Relaxed structures from a DFT study of these cases:
- a parallel bilayer of BN in Ab Bc stacking; at +2% biaxial strain, sites lettered from the bottom, anions in capitals
- a parallel bilayer of BN midway between Ab Bc and Ab Ca stacking; at +2% biaxial strain, sites lettered from the bottom, anions in capitals
- a parallel bilayer of BN in Ab Ab stacking; at +2% biaxial strain, sites lettered from the bottom, anions in capitals
- a parallel bilayer of BN sliding from Ab Bc to Ab Ca stacking; at +2% biaxial strain, sites lettered from the bottom, anions in capitals
- a parallel bilayer of BN with its upper layer shifted 1/6 of the cell's long diagonal from Ab Ab stacking; at +2% biaxial strain, sites lettered from the bottom, anions in capitals
- a parallel bilayer of BN with its upper layer shifted 5/12 of the cell's long diagonal from Ab Ab stacking; at +2% biaxial strain, sites lettered from the bottom, anions in capitals

They can include metastable forms, forms that only their symmetry keeps from distorting, and reference structures, such as a clean host or a free molecule. Many lattices were held, and may come from another functional.

A free-standing sheet (2 B and 2 N atoms), relaxed in r2SCAN+rVV10:
4
Lattice="2.2065 -1.2739 0 2.2065 1.2739 0 0 0 18" pbc="T T F"
N 0 0 7.199
B 1.471 0 7.2
N 0 0 10.801
B 1.471 0 10.8

A free-standing sheet (2 B and 2 N atoms), relaxed in r2SCAN+rVV10 with the layers' lateral shift held:
4
Lattice="2.2065 -1.2739 0 2.2065 1.2739 0 0 0 18" pbc="T T F"
N 0 0 7.274
B 1.471 0 7.275
N 0.736 0 10.726
B 2.206 0 10.725

A free-standing sheet (2 B and 2 N atoms), relaxed in r2SCAN+rVV10:
4
Lattice="2.2065 -1.2739 0 2.2065 1.2739 0 0 0 18" pbc="T T F"
N 0 0 7.352
B 1.471 0 7.354
N 1.471 0 10.648
B 2.942 0 10.646

A free-standing sheet (2 B and 2 N atoms), relaxed in r2SCAN+rVV10 with the layers' lateral shift held:
4
Lattice="2.2065 -1.2739 0 2.2065 1.2739 0 0 0 18" pbc="T T F"
N 0 0 7.34
B 1.471 0 7.342
N 1.839 0 10.66
B 3.31 0 10.658

A free-standing sheet (2 B and 2 N atoms), relaxed in r2SCAN+rVV10 with the layers' lateral shift held:
4
Lattice="2.2065 -1.2739 0 2.2065 1.2739 0 0 0 18" pbc="T T F"
N 0 0 7.331
B 1.471 0 7.332
N 2.206 0 10.669
B 3.678 0 10.668

A free-standing sheet (1 B and 1 N atoms), relaxed in r2SCAN+rVV10:
2
Lattice="2.2065 -1.2739 0 2.2065 1.2739 0 0 0 18" pbc="T T F"
N 0 0 9
B 1.471 0 9

A free-standing sheet (1 B and 1 N atoms), relaxed in r2SCAN+rVV10:
2
Lattice="2.1911 -1.2739 0 2.1911 1.2739 0 0 0 14" pbc="T T F"
B 1.461 0 7
N 4.381 0 7

A free-standing sheet (1 B and 1 N atoms), relaxed in r2SCAN+rVV10:
2
Lattice="2.2219 -1.2739 0 2.2219 1.2739 0 0 0 14" pbc="T T F"
N 0.001 0 7
B 1.481 0 7

A free-standing sheet (2 B and 2 N atoms), relaxed in rev-vdW-DF2:
4
Lattice="2.2161 -1.2794 0 2.2161 1.2794 0 0 0 18" pbc="T T F"
N 0 0 7.208
B 1.477 0 7.208
N 0 0 10.792
B 1.477 0 10.792

A free-standing sheet (2 B and 2 N atoms), relaxed in rev-vdW-DF2 with the layers' lateral shift held:
4
Lattice="2.2161 -1.2794 0 2.2161 1.2794 0 0 0 18" pbc="T T F"
N 0 0 7.279
B 1.478 0 7.28
N 0.739 0 10.72
B 2.216 0 10.72

A free-standing sheet (2 B and 2 N atoms), relaxed in rev-vdW-DF2:
4
Lattice="2.2161 -1.2794 0 2.2161 1.2794 0 0 0 18" pbc="T T F"
N 0 0 7.357
B 1.477 0 7.358
N 1.477 0 10.643
B 2.955 0 10.642

A free-standing sheet (2 B and 2 N atoms), relaxed in rev-vdW-DF2 with the layers' lateral shift held:
4
Lattice="2.2161 -1.2794 0 2.2161 1.2794 0 0 0 18" pbc="T T F"
N 0 0 7.346
B 1.477 0 7.347
N 1.846 0 10.654
B 3.324 0 10.653

A free-standing sheet (2 B and 2 N atoms), relaxed in rev-vdW-DF2 with the layers' lateral shift held:
4
Lattice="2.2161 -1.2794 0 2.2161 1.2794 0 0 0 18" pbc="T T F"
N 0 0 7.336
B 1.478 0 7.337
N 2.216 0 10.664
B 3.694 0 10.663

A free-standing sheet (1 B and 1 N atoms), relaxed in rev-vdW-DF2:
2
Lattice="2.2161 -1.2794 0 2.2161 1.2794 0 0 0 18" pbc="T T F"
N 0 0 9
B 1.477 0 9

A free-standing sheet (1 B and 1 N atoms), relaxed in rev-vdW-DF2:
2
Lattice="2.2005 -1.2794 0 2.2005 1.2794 0 0 0 14" pbc="T T F"
B 1.468 0 7
N 4.4 0 7

A free-standing sheet (1 B and 1 N atoms), relaxed in rev-vdW-DF2:
2
Lattice="2.2316 -1.2794 0 2.2316 1.2794 0 0 0 14" pbc="T T F"
N 0.001 0 7
B 1.487 0 7

A free-standing sheet (2 B and 2 N atoms), relaxed in optB86b-vdW:
4
Lattice="2.2174 -1.2802 0 2.2174 1.2802 0 0 0 18" pbc="T T F"
N 0 0 7.217
B 1.478 0 7.217
N 0 0 10.783
B 1.478 0 10.783

A free-standing sheet (2 B and 2 N atoms), relaxed in optB86b-vdW with the layers' lateral shift held:
4
Lattice="2.2174 -1.2802 0 2.2174 1.2802 0 0 0 18" pbc="T T F"
N 0 0 7.289
B 1.479 0 7.29
N 0.74 0 10.711
B 2.217 0 10.71

A free-standing sheet (2 B and 2 N atoms), relaxed in optB86b-vdW:
4
Lattice="2.2174 -1.2802 0 2.2174 1.2802 0 0 0 18" pbc="T T F"
N 0 0 7.366
B 1.478 0 7.367
N 1.478 0 10.634
B 2.956 0 10.633

A free-standing sheet (2 B and 2 N atoms), relaxed in optB86b-vdW with the layers' lateral shift held:
4
Lattice="2.2174 -1.2802 0 2.2174 1.2802 0 0 0 18" pbc="T T F"
N 0 0 7.355
B 1.478 0 7.356
N 1.848 0 10.645
B 3.326 0 10.644

A free-standing sheet (2 B and 2 N atoms), relaxed in optB86b-vdW with the layers' lateral shift held:
4
Lattice="2.2174 -1.2802 0 2.2174 1.2802 0 0 0 18" pbc="T T F"
N 0 0 7.345
B 1.478 0 7.346
N 2.217 0 10.655
B 3.696 0 10.654

A free-standing sheet (1 B and 1 N atoms), relaxed in optB86b-vdW:
2
Lattice="2.2174 -1.2802 0 2.2174 1.2802 0 0 0 18" pbc="T T F"
N 0 0 9
B 1.478 0 9

A free-standing sheet (1 B and 1 N atoms), relaxed in optB86b-vdW:
2
Lattice="2.2018 -1.2802 0 2.2018 1.2802 0 0 0 14" pbc="T T F"
B 1.469 0 7
N 4.403 0 7

A free-standing sheet (1 B and 1 N atoms), relaxed in optB86b-vdW:
2
Lattice="2.2329 -1.2802 0 2.2329 1.2802 0 0 0 14" pbc="T T F"
N 0.001 0 7
B 1.488 0 7

A free-standing sheet (2 B and 2 N atoms), relaxed in LDA:
4
Lattice="2.1991 -1.2696 0 2.1991 1.2696 0 0 0 18" pbc="T T F"
N 0 0 7.199
B 1.466 0 7.2
N 0 0 10.801
B 1.466 0 10.8

A free-standing sheet (2 B and 2 N atoms), relaxed in LDA with the layers' lateral shift held:
4
Lattice="2.1991 -1.2696 0 2.1991 1.2696 0 0 0 18" pbc="T T F"
N 0 0 7.292
B 1.466 0 7.294
N 0.733 0 10.708
B 2.199 0 10.706

A free-standing sheet (2 B and 2 N atoms), relaxed in LDA:
4
Lattice="2.1991 -1.2696 0 2.1991 1.2696 0 0 0 18" pbc="T T F"
N 0 0 7.389
B 1.466 0 7.392
N 1.466 0 10.61
B 2.932 0 10.608

A free-standing sheet (2 B and 2 N atoms), relaxed in LDA with the layers' lateral shift held:
4
Lattice="2.1991 -1.2696 0 2.1991 1.2696 0 0 0 18" pbc="T T F"
N 0 0 7.375
B 1.466 0 7.378
N 1.832 0 10.624
B 3.299 0 10.623

A free-standing sheet (2 B and 2 N atoms), relaxed in LDA with the layers' lateral shift held:
4
Lattice="2.1991 -1.2696 0 2.1991 1.2696 0 0 0 18" pbc="T T F"
N 0 0 7.363
B 1.466 0 7.366
N 2.199 0 10.637
B 3.665 0 10.634

A free-standing sheet (1 B and 1 N atoms), relaxed in LDA:
2
Lattice="2.1991 -1.2696 0 2.1991 1.2696 0 0 0 18" pbc="T T F"
N 0 0 9
B 1.466 0 9

A free-standing sheet (1 B and 1 N atoms), relaxed in LDA:
2
Lattice="2.1837 -1.2696 0 2.1837 1.2696 0 0 0 14" pbc="T T F"
B 1.457 0 7
N 4.366 0 7

A free-standing sheet (1 B and 1 N atoms), relaxed in LDA:
2
Lattice="2.2145 -1.2696 0 2.2145 1.2696 0 0 0 14" pbc="T T F"
N 0.001 0 7
B 1.476 0 7

A free-standing sheet (2 B and 2 N atoms), relaxed in r2SCAN+rVV10 with the layers' lateral shift held:
4
Lattice="2.2065 -1.2739 0 2.2065 1.2739 0 0 0 18" pbc="T T F"
N 2.206 -1.274 7.309
B 1.471 0 7.31
N 2.206 0.318 10.691
B 3.678 0.319 10.69
